Relaxed structures: F-43m NiMnSb(110) on P63/mcm Sc5Si3(10-10)

2 cells of NiMnSb(110) on 1 of Sc5Si3(10-10), with [001] along [0001]; the film is strained by −0.7% and −5.0% in the plane and +3.1% along its normal. The learned potential PET-MAD placed the film on the substrate, for up to three pairs of terminations. DFT then relaxed up to 6 Å on each side of the interface, with the rest of the substrate held and the rest of the film rigid, and the same atoms of each slab alone.

The interface (12 Mn, 12 Ni, 12 Sb, 20 Sc and 12 Si atoms), relaxed in r2SCAN+rVV10:
68
Lattice="5.8256 0 0 0 7.8823 0 0 0 38.4" pbc="T T F"
Si 1.465 2.266 6.792
Si 4.38 5.614 6.794
Sc 0 0.005 7.261
Sc 2.912 7.878 7.261
Sc 4.363 3.013 7.666
Sc 1.447 4.866 7.662
Si 4.368 0.89 9.459
Sc 1.455 2.033 9.452
Sc 4.371 5.85 9.454
Si 1.452 6.99 9.458
Sc 4.367 2.998 11.112
Sc 1.458 4.886 11.112
Sc 0 0 11.715
Sc 2.913 0 11.715
Si 1.456 2.386 12.134
Si 4.369 5.497 12.134
Si 4.369 1.555 13.572
Si 1.456 6.327 13.572
Sc 0.008 3.935 14.036
Sc 2.92 3.934 14.002
Sc 1.463 0.968 14.608
Sc 4.38 6.92 14.588
Sc 1.5 6.002 16.219
Sc 4.363 1.887 16.281
Si 1.506 3.071 16.287
Si 4.354 4.821 16.27
Sc 1.54 1.054 18.227
Sc 4.351 6.865 18.164
Sc 5.809 3.953 18.426
Sc 2.948 4.014 18.488
Si 4.547 1.562 18.839
Si 1.325 6.285 18.782
Ni 4.193 0.446 20.802
Ni 4.258 4.36 20.788
Mn 5.71 6.314 20.847
Sb 2.603 2.42 20.93
Mn 5.659 2.396 20.943
Sb 2.772 6.322 20.957
Sb 5.587 0.41 22.994
Mn 2.771 0.457 23.025
Mn 2.78 4.349 23.038
Sb 5.598 4.38 23.004
Ni 1.302 6.341 23.017
Ni 1.258 2.397 23.071
Ni 4.205 0.422 25.146
Mn 5.672 2.396 25.143
Mn 5.687 6.337 25.133
Sb 2.695 2.394 25.163
Ni 4.205 4.368 25.152
Sb 2.693 6.337 25.151
Mn 2.724 0.424 27.262
Sb 5.636 0.424 27.262
Ni 1.267 2.394 27.262
Mn 2.724 4.365 27.262
Sb 5.636 4.365 27.262
Ni 1.267 6.335 27.262
Ni 4.18 0.424 29.401
Sb 2.724 2.394 29.401
Mn 5.636 2.394 29.401
Ni 4.18 4.365 29.401
Sb 2.724 6.335 29.401
Mn 5.636 6.335 29.401
Mn 2.724 0.424 31.54
Sb 5.636 0.424 31.54
Ni 1.267 2.394 31.54
Mn 2.724 4.365 31.54
Sb 5.636 4.365 31.54
Ni 1.267 6.335 31.54

The strained slab of F-43m NiMnSb(110) alone (12 Mn, 12 Ni and 12 Sb atoms), relaxed in r2SCAN+rVV10:
36
Lattice="5.8256 0 0 0 7.8823 0 0 0 24" pbc="T T F"
Sb 2.663 2.387 6.599
Sb 2.663 6.328 6.599
Mn 5.671 2.387 6.728
Mn 5.671 6.328 6.728
Ni 4.185 0.416 6.826
Ni 4.185 4.357 6.826
Mn 2.799 0.418 8.804
Sb 5.649 0.418 8.835
Ni 1.321 2.388 8.841
Mn 2.799 4.359 8.804
Sb 5.649 4.359 8.835
Ni 1.321 6.329 8.841
Sb 2.723 2.39 10.943
Mn 5.714 2.39 10.936
Sb 2.723 6.331 10.943
Mn 5.714 6.331 10.936
Ni 4.237 0.419 10.96
Ni 4.237 4.36 10.96
Mn 2.754 0.421 13.069
Sb 5.667 0.421 13.069
Ni 1.298 2.392 13.069
Mn 2.754 4.362 13.069
Sb 5.667 4.362 13.069
Ni 1.298 6.333 13.069
Ni 4.211 0.421 15.209
Sb 2.754 2.392 15.209
Mn 5.667 2.392 15.209
Ni 4.211 4.362 15.209
Sb 2.754 6.333 15.209
Mn 5.667 6.333 15.209
Mn 2.754 0.421 17.348
Sb 5.667 0.421 17.348
Ni 1.298 2.392 17.348
Mn 2.754 4.362 17.348
Sb 5.667 4.362 17.348
Ni 1.298 6.333 17.348

The interface (12 Mn, 12 Ni, 12 Sb, 20 Sc and 12 Si atoms), relaxed in r2SCAN+rVV10:
68
Lattice="5.8256 0 0 0 7.8823 0 0 0 38.4" pbc="T T F"
Sc 1.459 1.705 6.849
Sc 4.365 6.184 6.845
Si 4.372 0.974 6.955
Si 1.449 6.909 6.952
Sc 4.37 2.974 8.568
Sc 1.458 4.911 8.568
Sc 2.914 0.004 9.159
Sc 0.001 7.881 9.163
Si 1.457 2.407 9.498
Si 4.37 5.477 9.491
Si 4.371 1.555 11.022
Si 1.461 6.327 11.018
Sc 0.002 3.943 11.41
Sc 2.914 3.94 11.41
Sc 1.456 0.952 12.029
Sc 4.369 6.93 12.029
Sc 4.369 1.904 13.678
Si 1.456 3.111 13.678
Si 4.369 4.772 13.678
Sc 1.456 5.978 13.678
Sc 1.454 1.043 15.396
Sc 4.382 6.965 15.356
Sc 2.938 3.997 15.955
Sc 5.823 3.976 16.006
Si 1.427 6.435 16.294
Si 4.381 1.602 16.411
Si 4.369 5.556 17.82
Si 1.569 2.507 18.059
Sc 2.898 0.01 18.217
Sc 0.002 0.083 18.342
Sc 1.496 5.091 18.582
Sc 4.385 3.097 18.892
Ni 1.738 3.397 20.571
Ni 1.612 7.34 20.585
Mn 3.268 5.53 20.692
Mn 3.102 1.379 20.792
Sb 0.103 1.461 20.93
Sb 0.119 5.363 20.988
Sb 2.993 3.466 22.877
Sb 2.969 7.387 22.918
Ni 4.484 1.482 23.012
Mn 0.194 3.424 22.98
Ni 4.501 5.429 23.012
Mn 0.169 7.408 22.98
Sb 0.093 1.506 25.105
Mn 3.073 1.506 25.068
Ni 1.611 3.477 25.075
Sb 0.091 5.441 25.105
Mn 3.076 5.446 25.068
Ni 1.599 7.417 25.09
Ni 4.489 1.507 27.201
Mn 0.119 3.478 27.201
Sb 3.032 3.478 27.201
Ni 4.489 5.448 27.201
Mn 0.119 7.419 27.201
Sb 3.032 7.419 27.201
Sb 0.119 1.507 29.34
Mn 3.032 1.507 29.34
Ni 1.576 3.478 29.34
Sb 0.119 5.448 29.34
Mn 3.032 5.448 29.34
Ni 1.576 7.419 29.34
Ni 4.489 1.507 31.479
Mn 0.119 3.478 31.479
Sb 3.032 3.478 31.479
Ni 4.489 5.448 31.479
Mn 0.119 7.419 31.479
Sb 3.032 7.419 31.479

The interface (12 Mn, 12 Ni, 12 Sb, 20 Sc and 12 Si atoms), relaxed in r2SCAN+rVV10:
68
Lattice="5.8256 0 0 0 7.8823 0 0 0 38.4" pbc="T T F"
Sc 4.37 2.879 6.861
Sc 1.456 5.008 6.859
Sc 0.004 -0.001 7.406
Sc 2.912 0.002 7.406
Si 1.458 2.413 7.559
Si 4.373 5.47 7.551
Si 4.371 1.544 9.208
Si 1.457 6.341 9.205
Sc 0.001 3.943 9.576
Sc 2.913 3.942 9.576
Sc 1.455 0.978 10.206
Sc 4.369 6.906 10.205
Sc 4.369 1.904 11.855
Si 1.456 3.111 11.855
Si 4.369 4.772 11.855
Sc 1.456 5.978 11.855
Sc 1.456 0.952 13.504
Sc 4.369 6.93 13.504
Sc 5.819 3.885 14.142
Sc 2.902 3.958 14.124
Si 1.415 6.304 14.549
Si 4.298 1.545 14.552
Si 4.4 5.428 15.995
Si 1.5 2.371 16.072
Sc 5.805 0.02 16.355
Sc 2.892 7.793 16.444
Sc 1.362 4.833 17.04
Sc 4.385 2.93 17.059
Si 4.479 0.793 18.57
Sc 4.291 5.89 18.641
Si 1.319 6.919 18.569
Sc 1.43 1.773 18.8
Ni 4.097 1.752 20.582
Sb 2.577 3.785 20.595
Mn 5.575 3.811 20.619
Mn 5.587 7.568 20.684
Sb 2.594 7.62 20.89
Ni 4.064 5.681 21.048
Sb 5.446 1.724 22.802
Mn 2.645 1.771 22.829
Ni 1.154 3.675 22.854
Ni 1.138 7.649 22.93
Mn 2.582 5.629 23
Sb 5.497 5.654 22.996
Ni 4.067 1.708 24.999
Sb 2.544 3.659 25.028
Mn 5.546 3.655 25.003
Sb 2.55 7.634 25.038
Mn 5.536 7.635 25.022
Ni 4.047 5.641 25.075
Mn 2.578 1.702 27.142
Sb 5.491 1.702 27.142
Ni 1.121 3.673 27.142
Mn 2.578 5.643 27.142
Sb 5.491 5.643 27.142
Ni 1.121 7.614 27.142
Ni 4.034 1.702 29.281
Sb 2.578 3.673 29.281
Mn 5.491 3.673 29.281
Ni 4.034 5.643 29.281
Sb 2.578 7.614 29.281
Mn 5.491 7.614 29.281
Mn 2.578 1.702 31.42
Sb 5.491 1.702 31.42
Ni 1.121 3.673 31.42
Mn 2.578 5.643 31.42
Sb 5.491 5.643 31.42
Ni 1.121 7.614 31.42
